Relaxed structures: amorphous SiO2/HfO2 with an oxide layer of 75% Ho and 25% W

Each slab has the added oxide between SiO2 below and HfO2 above. Learned potentials melted, quenched and relaxed it. DFT then relaxed only its middle, for up to 12 steps.

A slab (Hf24Ho6O111Si24W2), relaxed in r2SCAN:
167
Lattice="10.5 0 0 0 10.5 0 0 0 30" pbc="T T F"
O 2.502 4.258 5.355
O 5.231 5.897 5.577
O 10.445 3.09 5.773
Si 3.899 4.96 6.004
O 7.493 2.953 6.199
O 7.966 6.501 6.234
O 4.702 3.563 6.332
Si 1.437 3.488 6.368
Si 9.06 3.06 6.714
Si 6.396 6.218 6.721
O 0.376 6.528 6.746
O 2.119 2.193 7.032
O 3.147 6.063 6.977
Si 6.14 3.351 7.081
Si 9.309 6.097 7.116
O 9.16 4.525 7.358
O 5.918 7.503 7.577
O 9.197 1.808 7.747
O 1.319 4.409 7.728
O 6.425 4.864 7.658
Si 1.668 5.991 7.667
O 5.834 2.175 8.151
O 5.696 10.062 8.315
O 3.481 0.656 8.397
Si 2.323 1.757 8.584
O 9.209 6.753 8.565
Si 6.169 8.598 8.736
Si 5.029 0.92 8.815
O 7.749 8.847 8.927
O 0.892 1.212 9.106
O 1.892 6.64 9.147
Si 9.854 1.72 9.229
O 3.007 2.825 9.64
Si 8.864 7.885 9.621
O 9.743 3.157 9.996
O 10.419 8.2 10.107
O 9.098 0.639 10.187
O 5.509 8.242 10.153
O 4.966 1.196 10.409
Si 0.842 6.87 10.421
O 10.369 5.569 10.706
Si 3.998 2.423 10.9
O 7.65 4.507 10.915
O 8.147 7.247 10.903
Si 9.29 4.373 10.966
O 5.053 3.59 11.269
Si 9.557 0.288 11.72
O 0.653 0.561 11.747
Si 5.3 8.253 11.742
O 1.68 7.114 11.803
Si 6.415 4.155 11.985
O 4.277 7.007 11.953
O 2.992 1.975 12.09
O 8.998 9.358 12.175
O 4.481 9.575 12.267
Si 8.229 7.928 12.38
O 9.513 3.969 12.576
O 6.635 8.213 12.661
Si 1.687 1.265 12.797
O 8.91 1.294 12.8
Si 2.933 6.958 12.816
O 7.069 3.014 12.984
O 5.938 5.304 12.961
Si 8.634 2.755 13.341
O 9.037 7 13.367
Si 3.638 9.674 13.638
O 2.264 10.461 13.581
O 2.823 5.614 13.746
O 0.946 2.18 13.838
O 3.174 8.129 13.979
Ho 9.756 5.394 14.543
O 4.51 10.331 14.831
O 9.005 3.042 14.888
Ho 5.31 5.337 14.944
O 7.59 5.413 15.059
O 0.938 6.862 15.207
Si 2.09 5.713 15.273
O 1.223 4.39 15.558
O 6.024 7.313 15.755
O 5.694 2.306 15.934
Ho 0.71 2.212 15.958
O 2.945 1.702 16.08
O 3.389 6.043 16.184
O 8.871 7.834 16.203
W 4.561 1.011 16.347
O 10.206 0.11 16.418
W 7.607 6.643 16.496
Ho 0.574 8.661 16.508
Ho 7.726 3.263 16.739
O 9.093 5.304 16.934
Ho 4.317 8.108 16.931
O 6.221 4.955 17.002
O 2.624 9.436 16.96
O 5.667 10.045 16.967
O 9.617 2.565 17.517
Hf 9.471 0.594 18.238
O 4.32 1.185 18.292
O 7.484 1.506 18.333
O 7.263 6.907 18.309
O 1.026 1.178 18.537
O 0.987 6.39 18.536
O 4.302 6.546 18.619
O 1.097 3.867 18.741
O 0.642 9.125 18.677
O 4.311 3.971 18.816
Hf 9.864 4.965 18.797
O 7.993 9.521 18.803
O 7.819 4.151 18.908
O 4.375 9.159 18.918
Hf 2.459 10.277 18.921
Hf 6.162 10.423 18.97
Hf 2.639 5.218 19.118
Hf 5.99 5.205 19.058
O 9.426 6.566 19.98
O 9.524 1.383 20.179
Hf 0.885 2.435 20.203
Hf 4.322 2.513 20.24
Hf 7.822 2.58 20.228
Hf 0.72 7.763 20.202
Hf 7.903 7.965 20.206
Hf 4.365 7.735 20.338
O 2.69 1.309 20.379
O 6.039 1.377 20.4
O 6.109 6.633 20.507
O 9.7 3.85 20.629
O 2.591 6.588 20.555
O 2.459 9.103 20.622
O 2.611 3.865 20.732
O 6.057 3.874 20.709
O 6.148 9.156 20.679
O 9.607 8.945 20.813
O 0.841 2.696 22.363
O 4.338 2.696 22.364
O 7.841 2.699 22.363
O 0.842 7.947 22.365
O 4.34 7.947 22.366
O 7.844 7.948 22.366
O 0.847 5.224 22.56
O 4.345 5.223 22.56
O 7.846 5.225 22.557
O 0.845 10.472 22.559
O 4.344 10.472 22.56
O 7.845 10.474 22.557
Hf 2.595 4.108 22.849
Hf 6.096 4.109 22.847
Hf 9.595 4.11 22.847
Hf 6.095 9.36 22.849
Hf 9.594 9.36 22.85
Hf 2.594 9.359 22.851
Hf 0.845 1.445 23.948
Hf 4.346 1.445 23.948
Hf 7.846 1.446 23.946
Hf 7.847 6.694 23.949
Hf 0.847 6.695 23.95
Hf 4.347 6.693 23.95
O 2.591 2.738 24.323
O 6.092 2.739 24.319
O 9.592 2.739 24.319
O 2.592 7.988 24.325
O 6.093 7.989 24.321
O 9.595 7.989 24.323
O 2.596 0.297 24.374
O 6.097 0.298 24.373
O 9.595 0.298 24.373
O 2.598 5.546 24.375
O 6.098 5.548 24.373
O 9.596 5.548 24.373

A slab (Hf24Ho6O111Si24W2), relaxed in r2SCAN:
167
Lattice="10.5 0 0 0 10.5 0 0 0 29" pbc="T T F"
O 4.016 4.548 5.08
O 1.372 5.433 5.2
O 9.2 5.596 5.152
O 5.059 8.904 5.161
O 6.581 5.103 5.286
O 3.246 7.139 5.26
O 7.426 7.683 5.326
O 5.934 2.507 5.444
O 7.062 10.428 5.398
O 8.515 2.015 5.547
O 2.529 9.743 5.538
O 0.161 3.307 5.72
Si 2.9 5.617 5.668
Si 7.759 6.128 5.735
Si 5.436 4.038 5.752
Si 3.629 8.592 5.832
Si 6.535 8.962 5.827
O 0.315 0.647 5.85
Si 0.003 4.905 5.873
Si 7.073 1.446 5.978
Si 9.963 1.967 6.25
Si 1.467 10.311 6.623
O 2.956 5.472 7.293
O 7.894 6.068 7.346
O 0.84 8.974 7.342
O 5.168 4.098 7.367
O 10.377 5.223 7.472
O 3.792 8.636 7.468
O 6.391 8.9 7.466
O 7.075 1.338 7.596
O 2.117 0.875 7.697
O 5.305 6.587 7.827
O 9.82 1.981 7.87
Si 4.356 5.309 8.091
O 4.625 1.343 8.176
Si 5.158 8.145 8.209
O 9.085 9.904 8.183
Si 9.157 5.873 8.325
Si 8.836 0.932 8.609
Si 10.279 8.825 8.557
O 9.682 7.356 8.741
Si 3.116 1.136 8.927
Si 6.006 1.318 9.001
O 8.886 4.869 9.529
O 3.995 5.48 9.646
O 2.632 2.506 9.691
O 5.041 8.011 9.825
O 6.21 10.472 9.77
O 0.52 9.322 9.893
O 2.992 10.357 9.928
O 6.28 2.6 9.975
O 8.655 1.145 10.134
O 2.564 7.7 10.299
Si 3.976 6.927 10.456
Si 2.004 9.215 10.601
O 0.459 3.731 10.887
Si 9.477 4.425 10.979
O 8.129 8.084 10.974
Si 1.977 3.105 11.083
Ho 7.568 10.163 11.39
Si 6.737 3.031 11.502
O 8.283 3.516 11.597
O 2.984 4.17 11.78
O 9.521 5.812 11.816
O 4.34 6.442 11.944
O 5.704 4.168 11.954
O 1.9 1.823 12.089
O 1.772 9.37 12.15
O 6.714 1.725 12.538
Si 4.317 4.877 12.451
W 8.843 7.46 12.505
O 6.019 9.873 12.966
O 8.88 9.308 13.089
O 4.283 1.748 13.161
Si 5.606 0.863 13.495
Si 2.683 1.726 13.513
O 7.571 6.932 13.595
O 10.405 7.391 13.596
O 10.284 1.169 13.714
Ho 0.636 9.498 13.861
O 4.232 4.869 14.036
O 2.527 0.331 14.321
O 2.038 2.921 14.434
O 10.144 4.094 14.426
W 10.384 2.394 14.966
Ho 6.783 8.909 14.984
O 5.618 0.555 15.094
Ho 9.74 6.106 15.249
Ho 2.881 4.716 15.59
O 1.337 6.149 15.736
O 1.732 8.802 15.683
O 8.806 2.21 15.821
O 4.868 8.358 15.767
O 8.492 7.905 15.883
Hf 3.45 9.821 15.877
O 0.91 1.675 16.285
O 3.497 0.703 17.334
O 3.526 6.135 17.296
Hf 1.477 7.437 17.288
O 9.978 6.356 17.439
O 3.065 3.506 17.584
O 6.79 3.783 17.615
O 6.763 6.481 17.628
O 6.687 9.021 17.587
O 10.307 3.766 17.659
O 3.198 8.692 17.746
Hf 8.473 2.625 17.839
Hf 5.03 7.535 17.824
O 10.391 8.799 17.763
Ho 5.089 2.28 17.926
Hf 8.472 7.752 17.887
O 7.105 1.214 18.136
Hf 1.33 2.381 18.134
O 9.893 1.318 18.509
O 1.54 6.173 19.014
Hf 3.277 5 19.121
Hf 6.744 5.096 19.177
Hf 10.234 5.157 19.175
Hf 3.29 10.129 19.222
O 1.69 0.874 19.349
Hf 10.469 10.072 19.283
Hf 6.612 10.165 19.251
O 4.951 6.175 19.398
O 4.939 0.833 19.495
O 8.504 6.28 19.459
O 4.976 3.672 19.618
O 8.512 3.691 19.636
O 5.031 8.799 19.607
O 8.512 9.181 19.596
O 1.49 3.709 19.698
O 1.593 8.914 19.771
O 3.272 4.836 21.335
O 6.774 4.837 21.334
O 10.273 4.836 21.334
O 3.271 10.088 21.347
O 6.774 10.087 21.345
O 10.271 10.088 21.349
O 3.273 2.307 21.534
O 6.77 2.308 21.535
O 10.271 2.309 21.536
O 3.272 7.562 21.539
O 6.771 7.561 21.538
O 10.272 7.561 21.54
Hf 1.522 3.422 21.816
Hf 5.021 3.421 21.818
Hf 8.521 3.423 21.817
Hf 1.522 8.675 21.831
Hf 5.023 8.674 21.829
Hf 8.522 8.675 21.83
Hf 3.272 0.838 22.929
Hf 6.771 0.836 22.928
Hf 10.27 0.84 22.93
Hf 3.271 6.083 22.921
Hf 6.771 6.084 22.921
Hf 10.271 6.082 22.921
O 1.522 1.984 23.346
O 5.02 1.982 23.349
O 8.52 1.984 23.347
O 1.521 4.787 23.291
O 5.023 4.787 23.291
O 8.524 4.788 23.291
O 8.52 7.228 23.35
O 1.523 10.042 23.306
O 5.026 10.04 23.303
O 8.52 10.041 23.305
O 1.522 7.228 23.35
O 5.02 7.228 23.351

A slab (Hf24Ho6O111Si24W2), relaxed in r2SCAN:
167
Lattice="10.5 0 0 0 10.5 0 0 0 30" pbc="T T F"
O 4.233 2.712 5.428
O 6.726 3.791 5.358
O 1.91 1.123 5.817
O 9.252 4.657 5.854
Si 5.255 3.833 6.043
O 4.84 5.424 6.021
O 0.233 6.815 6.171
O 0.331 9.541 6.193
Si 3.357 1.663 6.344
Si 7.985 3.82 6.386
O 4.16 0.255 6.572
O 8.543 8.26 6.646
O 8.288 2.269 6.704
Si 10.364 5.351 6.809
Si 10.164 8.204 6.806
Si 1.011 0.326 6.919
O 1.026 4.237 6.952
O 6.202 9.382 7.045
O 4.175 7.852 7.178
Si 4.406 6.244 7.387
Si 4.647 9.438 7.425
O 10.489 1.35 7.624
O 2.946 2.609 7.625
O 5.408 3.419 7.639
Si 7.622 9.087 7.699
O 7.623 4.59 7.776
O 3.037 5.492 7.778
Si 8.918 1.454 7.942
Si 2.288 4.052 7.953
O 8.337 10.475 8.036
O 1.908 10.267 8.143
O 9.9 5.67 8.341
O 10.433 8.205 8.42
Si 6.268 4.406 8.629
O 5.475 5.844 8.596
O 4.267 9.809 8.966
O 7.386 8.302 9.084
O 8.599 2.178 9.34
Si 10.288 6.881 9.347
Si 2.709 9.637 9.396
O 1.98 3.857 9.534
O 2.622 8.034 9.495
O 6.74 3.914 10.073
O 1.012 6.317 10.247
Si 7.625 2.623 10.54
O 9.197 7.294 10.521
Si 7.965 8.37 10.573
Si 2.383 7.023 10.726
O 3.44 2.127 10.924
O 3.668 6.051 10.922
O 8.208 9.947 10.916
O 2.293 10.198 10.858
O 6.338 1.619 10.957
Si 2.14 3.179 10.988
O 0.694 2.622 11.425
Si 4.876 2.131 11.707
O 6.776 8.144 11.679
O 8.549 2.826 11.831
O 5.05 3.704 12.093
O 2.067 7.916 12.071
O 2.542 4.231 12.171
Si 3.987 4.987 12.152
Si 1.71 9.512 12.237
O 0.106 9.785 12.289
Hf 6.741 10.089 12.282
Si 10.038 2.912 12.553
O 5 0.913 12.803
O 4.498 5.886 13.342
O 10.123 4.287 13.351
Si 9.862 0.052 13.518
O 8.223 10.431 13.544
O 10.174 1.629 13.555
O 2.296 10.097 13.625
O 6.052 9.138 14.04
O 7.763 6.832 14.411
Hf 5.656 6.964 14.522
Ho 4.194 10.196 14.545
O 2.68 2.872 14.727
Ho 9.707 5.871 14.686
O 10.18 9.72 14.866
O 3.765 8.014 14.966
O 2.151 5.848 15.274
Ho 8.017 9.001 15.409
O 5.915 5.407 15.689
W 2.419 4.082 15.92
Si 2.775 7.246 16.008
Ho 1.362 10.212 16.218
O 8.932 4.744 16.321
O 9.168 7.44 16.391
O 3.52 0.266 16.488
O 10.375 1.284 16.548
O 6.353 7.878 16.473
O 1.495 8.082 16.515
O 0.877 3.744 16.686
Hf 7.404 6.151 16.749
O 3.695 3.881 17.149
O 3.725 6.798 17.21
O 8.418 10.117 17.326
O 8.244 2.441 17.877
W 9.364 1.016 17.974
Hf 9.744 4.287 18.169
Ho 10.131 7.722 18.309
Ho 4.533 0.623 18.444
O 0.724 5.766 18.441
O 0.45 9.935 18.396
O 6.138 5.934 18.489
O 8.655 6.026 18.483
Hf 4.839 7.746 18.614
O 5.984 9.486 18.565
O 5.609 2.617 18.684
O 0.064 2.454 18.84
Hf 4.653 4.439 18.943
O 3.413 9.082 19.073
O 2.792 1.044 19.554
O 3.79 6.272 19.688
O 8.414 0.728 19.794
O 2.945 3.926 19.794
O 8.372 4.116 19.91
O 8.486 7.985 19.943
Hf 7.14 2.476 20.008
Hf 1.755 9.734 20.019
Hf 1.88 5.843 20.104
Hf 7.435 6.057 20.125
Hf 7.214 9.547 20.13
Hf 1.535 2.488 20.18
O 1.003 7.774 20.35
O 5.966 7.717 20.527
O 5.934 0.765 20.605
O 5.908 4.331 20.596
O 0.597 0.736 20.732
O 0.603 4.324 20.668
O 1.854 2.526 22.241
O 7.104 2.529 22.24
O 1.852 6.017 22.242
O 7.103 6.019 22.242
O 1.85 9.518 22.238
O 7.1 9.522 22.237
O 4.577 2.519 22.441
O 9.825 2.521 22.435
O 4.574 6.017 22.442
O 9.824 6.02 22.438
O 4.572 9.515 22.435
O 9.823 9.521 22.429
Hf 0.438 0.77 22.721
Hf 5.686 0.767 22.722
Hf 0.441 4.27 22.725
Hf 5.691 4.269 22.729
Hf 0.437 7.769 22.721
Hf 5.686 7.767 22.724
Hf 3.102 2.517 23.828
Hf 8.352 2.519 23.825
Hf 3.101 6.014 23.83
Hf 8.352 6.019 23.827
Hf 3.099 9.513 23.826
Hf 8.351 9.519 23.821
O 1.804 0.771 24.195
O 4.244 0.761 24.248
O 7.055 0.773 24.194
O 9.496 0.767 24.246
O 1.807 4.269 24.203
O 7.058 4.272 24.204
O 9.5 4.268 24.248
O 1.804 7.766 24.197
O 7.056 7.774 24.196
O 9.497 7.773 24.247
O 4.25 4.265 24.254
O 4.245 7.767 24.252

A slab (Hf24Ho6O111Si24W2), relaxed in r2SCAN:
167
Lattice="10.5 0 0 0 10.5 0 0 0 30" pbc="T T F"
O 2.177 1.953 5.229
O 4.917 3.121 5.491
O 10.025 1.533 5.647
O 7.594 2.522 5.743
O 1.139 9.95 5.748
O 7.888 10.375 5.876
Si 1.027 1.058 6.007
Si 3.613 2.255 6.001
O 4.228 0.771 6.175
Si 8.544 1.323 6.291
Si 6.32 3.353 6.328
O 6.665 4.953 6.335
O 7.317 7.693 6.273
O 0.892 7.412 6.487
O 9.104 5.886 6.608
O 3.289 8.769 6.626
O 0.946 4.78 6.829
Si 1.653 8.799 6.796
Si 7.544 6.204 6.915
Si 7.343 9.203 6.876
Si 0.102 6.146 7.137
Si 4.272 9.977 7.145
O 3.107 3.1 7.302
O 5.803 9.532 7.267
O 1.308 1.248 7.612
O 6.145 2.661 7.806
Si 2.081 4.221 7.837
O 8.712 1.345 7.936
O 3.034 5.487 8.192
O 8.376 9.32 8.156
O 1.35 9.315 8.337
O 3.615 0.023 8.53
O 7.179 6.339 8.494
Si 2.012 0.276 8.724
O 10.498 6.438 8.717
Si 8.544 0.18 9.06
O 1.273 3.621 9.141
Si 5.808 3.124 9.319
O 5.118 4.572 9.33
Si 3.79 5.408 9.634
O 7.034 0.437 9.665
O 4.617 2.143 9.826
Si 7.223 6.961 10.01
O 6.427 8.42 10.128
O 7.192 3.223 10.161
O 2.273 0.655 10.339
Si 10.323 6.729 10.31
O 4.084 6.848 10.282
O 9.544 10.491 10.303
O 8.746 7.078 10.52
Si 1.31 4.142 10.689
Si 6.376 9.916 10.749
Si 3.876 1.136 10.799
O 2.852 4.67 10.763
O 0.214 5.278 10.987
O 0.717 7.873 10.961
O 6.375 6.108 11.079
O 4.836 10.35 11.098
Si 7.469 2.856 11.73
Si 8.89 0.221 11.829
O 1.097 2.975 11.818
O 8.706 1.812 11.896
O 7.431 10.005 11.983
W 4.858 6.892 12.052
O 3.477 1.973 12.159
O 6.095 2.305 12.293
Ho 1.567 9.22 12.311
O 3.556 8.051 12.517
O 8.004 4.112 12.614
Si 2.026 2.263 12.933
O 4.494 5.423 12.896
O 9.902 10.111 12.898
O 6.257 7.776 12.999
O 1.722 0.837 13.625
Ho 4.81 3.158 13.732
O 2.443 3.225 14.197
Si 7.99 4.253 14.223
O 0.946 8.575 14.19
Si 7.06 7.351 14.334
O 7.794 5.89 14.367
O 6.817 3.241 14.819
O 8.225 8.321 14.852
O 4.758 1.287 14.965
Hf 9.8 9.691 14.994
O 9.28 3.973 15.114
O 8.329 0.7 15.373
O 4.643 4.639 15.441
O 5.84 7.174 15.39
Hf 2.545 1.011 15.727
O 3.02 9.57 15.692
Hf 6.538 1.382 15.87
O 0.874 5.934 15.901
Hf 1.732 7.821 15.907
Hf 2.365 4.527 16.088
O 0.484 0.647 16.157
O 3.358 6.461 16.222
O 10.349 8.397 16.419
Ho 9.241 6.391 16.463
Ho 9.505 2.39 16.565
O 3.447 2.748 16.566
W 5.219 5.89 16.622
O 0.874 3.336 16.868
O 7.099 5.578 16.916
O 6.057 0.036 17.359
O 7.416 2.36 17.527
Ho 4.09 9.42 17.587
O 2.869 0.707 17.824
O 5.159 7.362 17.839
O 2.18 8.215 17.839
O 5.227 4.5 18.026
O 9.245 4.619 18.02
O 2.553 4.61 18.145
O 8.97 7.318 18.393
Hf 3.74 2.853 18.501
Hf 7.289 4.349 18.56
Hf 0.615 4.085 18.809
O 9.029 10.322 18.818
Ho 0.718 0.496 18.94
Hf 7.151 0.527 18.997
O 9.787 2.332 19.09
O 5.548 2.034 19.331
O 1.948 2.443 19.407
Hf 2.18 7.583 19.707
O 3.911 8.85 19.749
Hf 5.513 7.589 19.797
Hf 9.087 8.466 19.81
O 6.962 9.096 19.776
O 0.776 5.93 19.869
O 6.995 5.958 19.901
O 0.584 8.931 19.947
O 3.858 6.293 20.066
O 7.479 3.602 20.636
O 3.92 3.701 20.734
O 0.395 3.681 20.946
O 7.445 1.112 21.048
O 0.407 1.113 21.133
O 3.862 1.296 21.227
Hf 9.221 2.554 21.236
Hf 5.588 2.605 21.32
Hf 2.212 2.664 21.441
O 2.135 7.069 21.723
O 5.637 7.068 21.718
O 9.149 7.065 21.722
Hf 0.407 5.531 21.922
Hf 3.907 5.534 21.92
Hf 7.412 5.532 21.92
O 2.156 4.546 22.419
O 5.657 4.548 22.417
O 9.155 4.542 22.427
O 2.14 9.639 22.4
O 5.645 9.641 22.388
O 9.14 9.635 22.402
Hf 0.386 0.238 22.947
Hf 3.887 0.24 22.937
Hf 7.388 0.24 22.948
O 2.146 1.576 23.102
O 5.644 1.576 23.104
O 9.147 1.572 23.12
Hf 2.143 7.971 23.529
Hf 5.643 7.976 23.523
Hf 9.146 7.968 23.53
O 0.397 6.717 23.667
O 3.896 6.721 23.661
O 7.397 6.723 23.658
O 0.392 9.158 24.248
O 3.898 9.162 24.24
O 7.386 9.161 24.248

A slab (Hf24Ho6O111Si24W2), relaxed in r2SCAN:
167
Lattice="10.5 0 0 0 10.5 0 0 0 29" pbc="T T F"
O 7.251 0.693 5.001
O 0.292 7.362 5.032
O 4.544 0.043 5.085
O 9.718 9.804 5.117
O 3.735 7.748 5.226
O 1.915 9.595 5.156
O 0.119 4.393 5.449
O 5.562 2.706 5.474
Si 5.759 1.071 5.638
Si 0.486 8.895 5.601
Si 3.477 9.357 5.607
Si 8.717 0.44 5.733
O 9.642 1.796 5.731
O 4.323 5.068 5.731
Si 0.344 5.976 5.928
Si 3.5 6.407 6.188
Si 5.507 4.121 6.346
Si 10.071 3.192 6.444
O 1.92 6.02 6.406
O 6.832 5.11 6.478
O 9.479 6.137 6.858
O 5.866 0.78 7.234
O 8.721 3.647 7.208
O 0.529 8.757 7.235
O 3.595 9.379 7.235
O 8.28 10.356 7.204
Si 8.234 5.179 7.345
O 4.152 6.838 7.615
O 6.113 8.684 7.621
O 0.654 3.058 7.66
O 5.189 3.599 7.854
Si 6.819 10.139 7.887
Si 4.563 8.34 8.039
O 0.574 0.648 8.231
O 3.045 2.073 8.242
Si 1.447 2.012 8.567
Si 0.458 9.596 8.607
O 7.783 5.432 8.843
Si 4.126 3.098 8.957
O 9.524 9.565 9.4
O 7.067 10.415 9.488
O 3.316 4.364 9.581
O 4.382 8.649 9.574
O 1.237 8.604 9.659
O 9.457 6.921 10.014
O 1.384 2.42 10.131
O 4.91 2.325 10.169
Si 8.181 5.934 10.31
O 1.498 6.233 10.318
Si 8.431 10.263 10.316
Si 0.427 7.404 10.453
Si 2.776 5.317 10.785
O 6.803 6.693 10.789
O 9.005 1.153 10.973
O 4.006 6.381 11.074
O 2.013 0.147 11.214
O 8.551 4.81 11.383
Ho 3.546 9.142 11.393
Si 1.888 1.695 11.503
Si 4.833 1.783 11.707
Si 5.478 6.663 11.711
O 8.241 9.31 11.674
O 5.057 0.192 11.89
O 0.144 7.936 12.006
O 2.231 4.599 12.077
O 3.287 2.129 12.255
Si 9.707 1.333 12.432
O 5.323 8.092 12.427
O 0.63 2.143 12.49
Si 9.523 8.897 12.684
O 5.734 2.56 12.799
O 5.73 5.485 12.825
Ho 7.544 3.875 13.019
O 10.146 10.367 13.052
O 8.805 2.081 13.498
Ho 0.635 4.732 13.485
O 2.567 8.714 13.511
Ho 6.517 9.434 13.536
O 8.746 8.324 13.949
O 9.071 4.894 14.265
Si 5.192 5.402 14.422
O 3.934 4.419 14.59
Ho 4.265 2.16 14.702
O 5.457 0.257 14.844
O 2.265 0.614 14.978
O 1.175 3.422 15.013
O 6.522 4.604 14.967
O 1.724 5.947 14.951
O 5.007 6.863 14.997
W 2.18 9.326 15.106
Ho 10.436 1.579 15.443
O 6.872 8.649 15.632
O 0.455 9.017 15.619
O 8.539 0.1 15.96
W 2.357 4.723 16.13
Hf 8.189 4.854 16.056
Hf 8.862 8.597 16.099
O 3.424 8.795 16.245
O 9.054 3.011 16.26
O 5.698 2.337 16.395
O 3.103 2.95 16.461
Hf 6.504 0.504 16.613
O 8.933 6.617 16.653
Hf 5.371 7.812 16.782
O 3.625 5.559 17.147
O 1.08 4.806 17.424
O 6.406 6.317 17.488
O 0.354 1.481 17.568
O 4.642 0.638 17.894
O 6.317 9.376 17.943
Hf 4.303 2.601 18.013
O 7.776 1.215 18.236
Hf 9.134 2.638 18.235
O 8.338 4.489 18.155
O 8.759 8.477 18.355
O 4.431 7.885 18.697
O 5.363 3.965 18.817
Hf 8.308 6.408 18.821
O 2.515 2.98 19.108
Hf 4.846 5.808 19.145
Hf 1.242 1.427 19.402
Hf 4.689 9.784 19.401
Hf 8.15 10.084 19.427
Hf 1.226 4.744 19.491
O 10.492 3.102 19.636
O 10.052 5.945 19.796
O 2.928 0.359 19.873
O 9.876 0.543 19.886
O 2.934 5.73 19.911
O 6.64 6.274 19.972
O 6.362 0.198 20.072
O 1.225 4.49 21.593
O 4.725 4.488 21.591
O 8.222 4.49 21.594
O 1.227 9.74 21.59
O 4.723 9.737 21.591
O 8.222 9.74 21.588
O 1.225 1.766 21.785
O 4.724 1.763 21.786
O 8.224 1.766 21.785
O 1.223 7.015 21.784
O 4.724 7.012 21.785
O 8.223 7.014 21.785
Hf 2.973 0.649 22.077
Hf 6.473 0.649 22.076
Hf 9.974 0.652 22.072
Hf 2.973 5.899 22.074
Hf 6.473 5.899 22.076
Hf 9.973 5.9 22.077
Hf 1.226 3.235 23.177
Hf 4.725 3.234 23.174
Hf 8.224 3.235 23.176
Hf 1.225 8.485 23.172
Hf 4.724 8.483 23.175
Hf 8.224 8.485 23.172
O 2.975 4.526 23.547
O 6.472 4.526 23.548
O 9.974 4.528 23.549
O 2.973 9.776 23.548
O 6.474 9.776 23.547
O 9.973 9.778 23.542
O 2.974 2.085 23.603
O 6.475 2.085 23.602
O 9.974 2.087 23.601
O 2.973 7.335 23.599
O 6.474 7.335 23.601
O 9.974 7.338 23.6
